Relaxed structures from a DFT study of interstitial Fe at the perfect screw dislocation in Si (Fd-3m)

They can include metastable forms and reference structures, such as a clean host or a free molecule. Learned potentials proposed many of the starting structures, and made any amorphous part.

The defect in the dipole's cell (FeSi576, charge +1, net moment 2.7 μB), relaxed in r2SCAN:
577
Lattice="20.3435 -18.8596 1.9249 19.8426 18.8596 -1.9245 0 0 15.3992" pbc="T T T"
Si 28.887 9.819 -0.953
Si 13.283 8.964 -0.693
Si 26.653 9.077 -0.729
Si 13.277 6.608 -0.626
Si 15.503 9.768 -0.554
Si 24.411 13.012 -0.575
Si 17.762 5.876 -0.462
Si 24.434 5.929 -0.527
Si 19.973 9.04 -0.494
Si 22.194 9.846 -0.535
Si 15.505 12.126 -0.523
Si 22.188 12.205 -0.486
Si 19.98 6.683 -0.449
Si 17.723 12.931 -0.447
Si 17.789 3.521 -0.319
Si 17.704 15.286 -0.316
Si 19.913 16.104 -0.295
Si 13.569 -0.452 0.049
Si 15.733 0.363 -0.027
Si 39.063 0.384 0.004
Si 19.853 18.456 -0.048
Si 5.596 0.443 0.079
Si 24.646 -3.507 0.395
Si 13.502 -2.811 0.362
Si 28.776 0.463 0.425
Si 5.486 2.787 0.357
Si 34.546 3.466 0.385
Si 26.866 -2.699 0.541
Si 11.317 -3.7 0.645
Si 32.319 2.75 0.593
Si 7.717 3.51 0.608
Si 11.306 -6.02 0.721
Si 7.709 5.885 0.703
Si 29.145 -6.667 0.839
Si 29.998 6.669 0.862
Si 30.015 9.03 0.923
Si 9.053 -6.682 1.046
Si 9.924 6.652 1.049
Si 9.925 9.016 0.969
Si 31.36 -5.891 1.176
Si 27.747 5.997 1.182
Si 12.16 9.762 1.186
Si 25.544 9.854 1.242
Si 31.359 -3.51 1.277
Si 12.203 2.677 1.349
Si 27.692 3.673 1.286
Si 14.408 5.843 1.344
Si 25.543 12.218 1.301
Si 6.763 -2.662 1.378
Si 16.63 6.643 1.439
Si 23.32 6.709 1.409
Si 16.626 9 1.386
Si 23.317 9.067 1.374
Si 18.846 9.804 1.43
Si 14.38 12.912 1.387
Si 4.544 -3.485 1.498
Si 33.593 -2.793 1.521
Si 14.423 3.484 1.493
Si 21.102 5.904 1.483
Si 18.84 12.16 1.472
Si 21.057 12.968 1.462
Si 10.284 -0.549 1.603
Si 18.913 2.735 1.639
Si 25.523 2.79 1.557
Si 21.124 3.547 1.619
Si 21.03 15.322 1.602
Si 33.51 -0.44 1.829
Si 23.333 -0.386 1.924
Si 2.198 0.418 1.904
Si 12.403 0.353 1.884
Si 18.987 0.385 1.906
Si 25.496 0.431 1.86
Si 35.729 0.36 1.917
Si 16.78 -0.431 1.955
Si 6.676 -0.337 2.026
Si 19.161 -16.123 2.18
Si 21.37 -15.305 2.2
Si 21.278 -3.541 2.21
Si 16.831 -2.785 2.188
Si 21.347 -12.949 2.333
Si 19.088 -6.699 2.34
Si 14.618 -3.588 2.292
Si 23.489 -2.728 2.258
Si 35.667 2.702 2.271
Si 4.362 3.576 2.284
Si 16.88 -12.219 2.374
Si 23.566 -12.146 2.408
Si 16.875 -9.859 2.427
Si 23.566 -9.788 2.441
Si 19.097 -9.056 2.383
Si 14.63 -5.945 2.423
Si 21.306 -5.895 2.351
Si 14.657 -13.026 2.468
Si 25.791 -6.627 2.515
Si 10.153 -2.772 2.513
Si 12.411 -9.093 2.626
Si 25.786 -8.982 2.579
Si 12.414 -6.743 2.632
Si 28.04 -3.49 2.585
Si 31.128 3.542 2.597
Si 28.028 -5.86 2.703
Si 8.813 2.868 2.654
Si 31.138 5.89 2.728
Si 28.779 0.541 2.902
Si 8.71 0.563 2.931
Si 28.89 9.832 2.905
Si 7.933 -5.864 3.037
Si 11.058 5.848 3.041
Si 32.508 -6.744 3.1
Si 28.892 2.863 3.1
Si 26.658 9.079 3.148
Si 7.945 -3.496 3.155
Si 30.249 -2.767 3.224
Si 11.06 3.482 3.183
Si 13.282 6.632 3.227
Si 26.654 6.724 3.164
Si 13.278 8.995 3.159
Si 24.432 5.934 3.334
Si 15.503 9.778 3.294
Si 22.191 9.839 3.313
Si 15.498 12.136 3.323
Si 24.408 13.001 3.264
Si 34.715 -3.59 3.44
Si 17.756 5.867 3.386
Si 19.975 6.676 3.398
Si 19.97 9.033 3.353
Si 22.187 12.197 3.361
Si 17.717 12.938 3.403
Si 36.928 -2.787 3.547
Si 3.396 -2.717 3.48
Si 15.563 2.698 3.474
Si 17.779 3.51 3.527
Si 24.43 3.58 3.477
Si 17.698 15.295 3.536
Si 22.228 2.767 3.573
Si 19.908 16.108 3.559
Si 3.243 -0.377 3.818
Si 36.892 -0.433 3.791
Si 26.741 -0.349 3.751
Si 15.604 0.355 3.831
Si 22.285 0.416 3.836
Si 39.093 0.386 3.835
Si 19.841 18.458 3.83
Si 13.379 -0.458 3.931
Si 20.097 -0.403 3.86
Si 5.407 0.438 3.897
Si 32.492 0.371 3.856
Si 22.496 -16.092 4.1
Si 18.038 -15.342 4.138
Si 17.951 -3.568 4.128
Si 20.162 -2.755 4.106
Si 24.633 -3.492 4.245
Si 13.489 -2.803 4.21
Si 30.388 -0.558 4.173
Si 5.474 2.796 4.208
Si 34.519 3.49 4.249
Si 18.008 -12.985 4.278
Si 24.687 -12.93 4.335
Si 20.228 -12.178 4.268
Si 20.221 -9.82 4.31
Si 15.755 -6.724 4.335
Si 22.437 -6.659 4.3
Si 17.973 -5.923 4.26
Si 13.536 -12.239 4.441
Si 15.757 -9.081 4.368
Si 22.443 -9.017 4.352
Si 24.659 -5.853 4.397
Si 26.852 -2.675 4.37
Si 32.293 2.693 4.397
Si 26.909 -12.149 4.507
Si 13.539 -9.885 4.505
Si 26.91 -9.795 4.519
Si 11.257 -3.526 4.46
Si 7.658 3.685 4.494
Si 11.265 -5.901 4.557
Si 7.669 6.003 4.568
Si 29.148 -6.686 4.691
Si 30.007 6.677 4.712
Si 29.139 -9.045 4.764
Si 9.929 9.023 4.819
Si 30.014 9.034 4.778
Si 9.048 -6.665 4.904
Si 9.921 6.665 4.894
Si 31.401 -6.024 5.014
Si 27.795 5.895 5.041
Si 31.414 -3.705 5.085
Si 27.8 3.521 5.138
Si 12.16 9.768 5.063
Si 25.528 9.877 5.091
Si 6.773 -2.695 5.198
Si 12.212 2.648 5.227
Si 14.407 5.831 5.191
Si 16.627 8.995 5.231
Si 23.31 9.07 5.226
Si 25.529 12.23 5.155
Si 14.383 12.91 5.244
Si 4.551 -3.501 5.336
Si 14.431 3.468 5.347
Si 21.094 5.908 5.334
Si 16.63 6.637 5.287
Si 23.311 6.713 5.262
Si 18.848 9.803 5.277
Si 18.844 12.162 5.316
Si 21.063 12.972 5.309
Si 33.597 -2.809 5.368
Si 25.571 2.788 5.392
Si 21.042 15.329 5.446
Si 8.69 0.532 5.451
Si 18.901 2.737 5.489
Si 21.109 3.552 5.473
Si 6.571 -0.371 5.731
Si 33.665 -0.447 5.684
Si 18.966 0.385 5.734
Si 25.663 0.443 5.682
Si 16.777 -0.434 5.76
Si 23.446 -0.375 5.769
Si 2.202 0.416 5.804
Si 35.832 0.361 5.765
Si 12.3 0.323 5.878
Si 19.17 -16.124 6.025
Si 21.38 -15.312 6.046
Si 16.824 -2.784 6.029
Si 14.614 -3.592 6.137
Si 21.287 -3.53 6.065
Si 23.502 -2.717 6.117
Si 35.679 2.702 6.103
Si 4.361 3.576 6.138
Si 21.354 -12.956 6.181
Si 16.884 -12.21 6.227
Si 19.099 -9.049 6.236
Si 19.092 -6.692 6.194
Si 21.312 -5.887 6.203
Si 14.662 -13.013 6.329
Si 23.573 -12.153 6.258
Si 16.878 -9.852 6.279
Si 23.565 -9.797 6.29
Si 14.631 -5.947 6.264
Si 12.406 -9.086 6.45
Si 25.792 -9.017 6.422
Si 12.407 -6.729 6.435
Si 25.786 -6.655 6.358
Si 28.009 -3.508 6.408
Si 8.82 2.754 6.361
Si 31.123 3.486 6.44
Si 28.011 -5.873 6.546
Si 10.163 -2.882 6.506
Si 31.135 5.856 6.563
Si 30.37 -0.589 6.677
Si 10.265 -0.577 6.782
Si 28.887 9.826 6.754
Si 7.917 -5.86 6.896
Si 30.259 -2.897 6.929
Si 11.04 5.843 6.884
Si 32.507 -6.738 6.996
Si 7.915 -3.495 7.034
Si 11.027 3.476 7.005
Si 26.649 6.732 6.966
Si 13.284 8.961 7.006
Si 26.653 9.081 6.971
Si 28.913 2.762 7.075
Si 13.277 6.606 7.073
Si 15.505 9.764 7.141
Si 24.41 13.014 7.124
Si 17.761 5.876 7.239
Si 24.435 5.931 7.174
Si 19.972 9.04 7.205
Si 22.192 9.847 7.165
Si 15.507 12.12 7.168
Si 22.188 12.206 7.214
Si 17.723 12.93 7.25
Si 34.713 -3.594 7.291
Si 3.416 -2.718 7.321
Si 15.578 2.706 7.335
Si 24.449 3.576 7.311
Si 19.979 6.683 7.251
Si 36.923 -2.787 7.405
Si 22.237 2.768 7.409
Si 17.787 3.522 7.384
Si 17.706 15.286 7.38
Si 19.915 16.104 7.403
Si 32.403 0.319 7.566
Si 22.28 0.415 7.645
Si 13.569 -0.451 7.75
Si 3.375 -0.375 7.678
Si 20.076 -0.402 7.69
Si 26.658 -0.374 7.711
Si 36.879 -0.436 7.677
Si 15.734 0.364 7.674
Si 39.067 0.386 7.704
Si 19.855 18.456 7.651
Si 5.598 0.443 7.779
Si 22.494 -16.09 7.959
Si 18.044 -15.337 7.981
Si 17.942 -3.563 7.975
Si 20.154 -2.753 7.953
Si 28.776 0.537 7.968
Si 18.015 -12.983 8.125
Si 20.232 -12.177 8.114
Si 22.437 -6.662 8.15
Si 17.966 -5.919 8.109
Si 24.642 -3.506 8.096
Si 13.503 -2.81 8.062
Si 5.486 2.786 8.057
Si 34.53 3.471 8.084
Si 24.689 -12.929 8.195
Si 20.223 -9.821 8.158
Si 15.752 -9.08 8.219
Si 22.444 -9.019 8.2
Si 15.746 -6.722 8.187
Si 24.66 -5.864 8.243
Si 26.863 -2.699 8.237
Si 32.313 2.647 8.21
Si 13.525 -12.228 8.291
Si 11.318 -3.699 8.346
Si 7.717 3.509 8.308
Si 26.904 -12.131 8.405
Si 13.525 -9.863 8.353
Si 26.907 -9.781 8.396
Si 11.306 -6.018 8.422
Si 7.709 5.883 8.403
Si 29.144 -6.678 8.536
Si 29.143 -9.04 8.616
Si 30.016 6.674 8.554
Si 30.022 9.034 8.626
Si 9.052 -6.677 8.749
Si 9.923 6.649 8.75
Si 9.924 9.012 8.669
Si 31.364 -5.923 8.875
Si 27.764 6.008 8.874
Si 12.161 9.752 8.889
Si 25.542 9.859 8.94
Si 31.363 -3.555 8.958
Si 12.201 2.678 9.05
Si 27.759 3.688 8.952
Si 14.407 5.843 9.045
Si 25.542 12.221 9.001
Si 6.763 -2.662 9.078
Si 16.629 6.644 9.139
Si 23.32 6.711 9.108
Si 16.625 9.001 9.086
Si 23.316 9.069 9.074
Si 18.845 9.805 9.13
Si 14.385 12.892 9.08
Si 4.544 -3.483 9.198
Si 33.589 -2.814 9.218
Si 25.572 2.797 9.238
Si 14.421 3.485 9.194
Si 21.102 5.905 9.183
Si 18.839 12.161 9.171
Si 21.056 12.968 9.162
Si 10.284 -0.549 9.303
Si 18.915 2.737 9.341
Si 21.127 3.549 9.322
Si 21.029 15.323 9.302
Si 33.489 -0.468 9.504
Si 25.501 0.437 9.549
Si 23.337 -0.38 9.622
Si 2.2 0.418 9.603
Si 12.403 0.354 9.584
Si 18.988 0.386 9.611
Si 35.711 0.354 9.604
Si 16.781 -0.429 9.658
Si 6.676 -0.337 9.726
Si 19.168 -16.121 9.873
Si 21.376 -15.304 9.897
Si 21.28 -3.538 9.91
Si 16.832 -2.783 9.889
Si 35.682 2.699 9.946
Si 21.349 -12.949 10.032
Si 19.089 -6.698 10.04
Si 14.619 -3.586 9.992
Si 23.491 -2.723 9.958
Si 4.361 3.576 9.983
Si 16.883 -12.219 10.074
Si 23.566 -12.147 10.108
Si 16.876 -9.859 10.126
Si 23.565 -9.79 10.141
Si 19.098 -9.055 10.083
Si 14.632 -5.942 10.123
Si 21.308 -5.892 10.051
Si 14.661 -13.025 10.165
Si 25.788 -6.632 10.213
Si 10.153 -2.771 10.213
Si 12.415 -9.088 10.326
Si 25.784 -8.986 10.278
Si 12.417 -6.739 10.333
Si 28.035 -3.505 10.275
Si 31.168 3.481 10.254
Si 28.024 -5.871 10.4
Si 8.811 2.868 10.355
Si 31.157 5.848 10.402
Si 28.795 0.565 10.473
Si 8.71 0.563 10.631
Si 28.892 9.836 10.602
Si 7.932 -5.86 10.738
Si 11.057 5.848 10.742
Si 32.51 -6.758 10.802
Si 28.924 2.866 10.787
Si 26.659 9.086 10.842
Si 7.944 -3.493 10.856
Si 30.252 -2.805 10.887
Si 11.058 3.482 10.884
Si 13.281 6.632 10.93
Si 26.656 6.733 10.85
Si 13.277 8.994 10.864
Si 24.438 5.936 11.03
Si 15.503 9.776 10.996
Si 22.19 9.84 11.013
Si 15.498 12.133 11.026
Si 24.407 13.002 10.965
Si 34.725 -3.618 11.123
Si 17.755 5.869 11.086
Si 19.974 6.677 11.097
Si 19.969 9.034 11.053
Si 22.186 12.197 11.061
Si 17.717 12.937 11.103
Si 36.929 -2.793 11.243
Si 3.395 -2.716 11.18
Si 15.562 2.698 11.174
Si 17.778 3.512 11.227
Si 24.459 3.581 11.161
Si 17.696 15.293 11.235
Si 22.249 2.769 11.267
Si 19.906 16.107 11.26
Si 26.777 -0.339 11.415
Si 3.242 -0.376 11.519
Si 36.885 -0.438 11.478
Si 32.501 0.338 11.543
Si 15.604 0.356 11.533
Si 22.298 0.419 11.539
Si 39.088 0.382 11.53
Si 19.835 18.458 11.527
Si 13.379 -0.458 11.632
Si 20.107 -0.4 11.563
Si 5.406 0.438 11.597
Si 30.371 -0.583 11.744
Si 22.495 -16.093 11.799
Si 18.047 -15.343 11.829
Si 17.953 -3.566 11.828
Si 20.165 -2.752 11.807
Si 24.642 -3.486 11.942
Si 13.489 -2.802 11.911
Si 5.472 2.796 11.909
Si 34.561 3.486 11.925
Si 18.01 -12.987 11.977
Si 24.686 -12.931 12.035
Si 20.229 -12.177 11.967
Si 20.222 -9.82 12.01
Si 15.757 -6.724 12.035
Si 22.44 -6.656 12
Si 17.975 -5.922 11.959
Si 13.542 -12.24 12.136
Si 15.759 -9.081 12.067
Si 22.445 -9.015 12.052
Si 24.663 -5.849 12.095
Si 26.863 -2.666 12.059
Si 32.359 2.673 12.057
Si 26.909 -12.151 12.207
Si 13.541 -9.886 12.204
Si 26.909 -9.797 12.219
Si 11.258 -3.524 12.16
Si 7.656 3.685 12.195
Si 11.266 -5.899 12.257
Si 7.668 6.004 12.269
Si 29.143 -6.69 12.391
Si 30.015 6.664 12.385
Si 29.138 -9.048 12.465
Si 9.928 9.025 12.521
Si 30.02 9.026 12.467
Si 9.049 -6.662 12.603
Si 9.92 6.666 12.595
Si 31.397 -6.032 12.712
Si 27.795 5.915 12.727
Si 31.41 -3.713 12.773
Si 27.819 3.552 12.812
Si 12.157 9.775 12.766
Si 25.529 9.875 12.79
Si 6.771 -2.693 12.899
Si 12.212 2.648 12.927
Si 14.407 5.831 12.892
Si 16.626 8.998 12.935
Si 23.311 9.069 12.924
Si 25.529 12.229 12.855
Si 14.383 12.906 12.949
Si 4.55 -3.501 13.037
Si 33.61 -2.862 13.048
Si 14.431 3.468 13.047
Si 21.095 5.908 13.031
Si 16.63 6.638 12.989
Si 23.312 6.711 12.958
Si 18.848 9.804 12.978
Si 18.843 12.162 13.018
Si 21.062 12.972 13.01
Si 25.59 2.8 13.089
Si 21.04 15.329 13.147
Si 8.689 0.532 13.152
Si 18.906 2.737 13.184
Si 21.116 3.552 13.164
Si 33.674 -0.522 13.348
Si 6.57 -0.37 13.431
Si 18.969 0.385 13.433
Si 25.708 0.455 13.362
Si 16.779 -0.433 13.459
Si 23.478 -0.367 13.467
Si 35.826 0.341 13.457
Si 2.198 0.416 13.503
Si 12.298 0.323 13.578
Si 19.168 -16.127 13.723
Si 21.378 -15.314 13.746
Si 16.825 -2.784 13.728
Si 14.614 -3.592 13.836
Si 21.294 -3.526 13.764
Si 23.512 -2.712 13.814
Si 35.677 2.683 13.796
Si 4.358 3.576 13.839
Si 21.353 -12.957 13.881
Si 16.886 -12.21 13.926
Si 19.101 -9.048 13.935
Si 19.095 -6.69 13.894
Si 21.316 -5.883 13.903
Si 14.666 -13.016 14.024
Si 23.572 -12.154 13.958
Si 16.88 -9.852 13.978
Si 23.565 -9.798 13.99
Si 14.632 -5.947 13.963
Si 12.409 -9.087 14.147
Si 25.792 -9.016 14.122
Si 12.409 -6.729 14.135
Si 25.785 -6.654 14.058
Si 28.008 -3.504 14.103
Si 8.82 2.755 14.061
Si 31.211 3.535 14.063
Si 28.009 -5.871 14.246
Si 10.162 -2.882 14.205
Si 30.297 -0.615 14.219
Si 31.126 5.877 14.263
Si 10.264 -0.577 14.482
Si 7.916 -5.859 14.595
Si 30.262 -2.891 14.621
Si 11.041 5.844 14.584
Si 32.502 -6.729 14.701
Si 7.914 -3.495 14.733
Si 11.028 3.477 14.705
Si 26.648 6.728 14.665
Si 28.818 2.817 14.797
Si 34.712 -3.6 14.996
Si 3.414 -2.718 15.022
Fe 30.641 1.508 15.01
Si 15.58 2.705 15.032
Si 24.446 3.573 15.006
Si 36.922 -2.79 15.106
Si 22.235 2.767 15.104
Si 32.486 0.242 15.238
Si 22.292 0.414 15.339
Si 3.373 -0.375 15.377
Si 20.084 -0.402 15.386
Si 26.663 -0.369 15.416
Si 36.875 -0.44 15.377
Si 22.49 -16.09 15.66
Si 18.041 -15.345 15.683
Si 17.944 -3.562 15.674
Si 20.156 -2.752 15.652
Si 18.011 -12.988 15.825
Si 20.229 -12.18 15.813
Si 22.437 -6.663 15.85
Si 17.967 -5.919 15.808
Si 24.689 -12.928 15.895
Si 20.222 -9.824 15.858
Si 15.754 -9.079 15.918
Si 22.443 -9.02 15.899
Si 15.747 -6.722 15.886
Si 24.66 -5.865 15.943
Si 13.527 -12.23 15.989
Si 26.905 -12.127 16.105
Si 13.526 -9.864 16.052
Si 26.909 -9.777 16.096
Si 29.145 -9.032 16.317
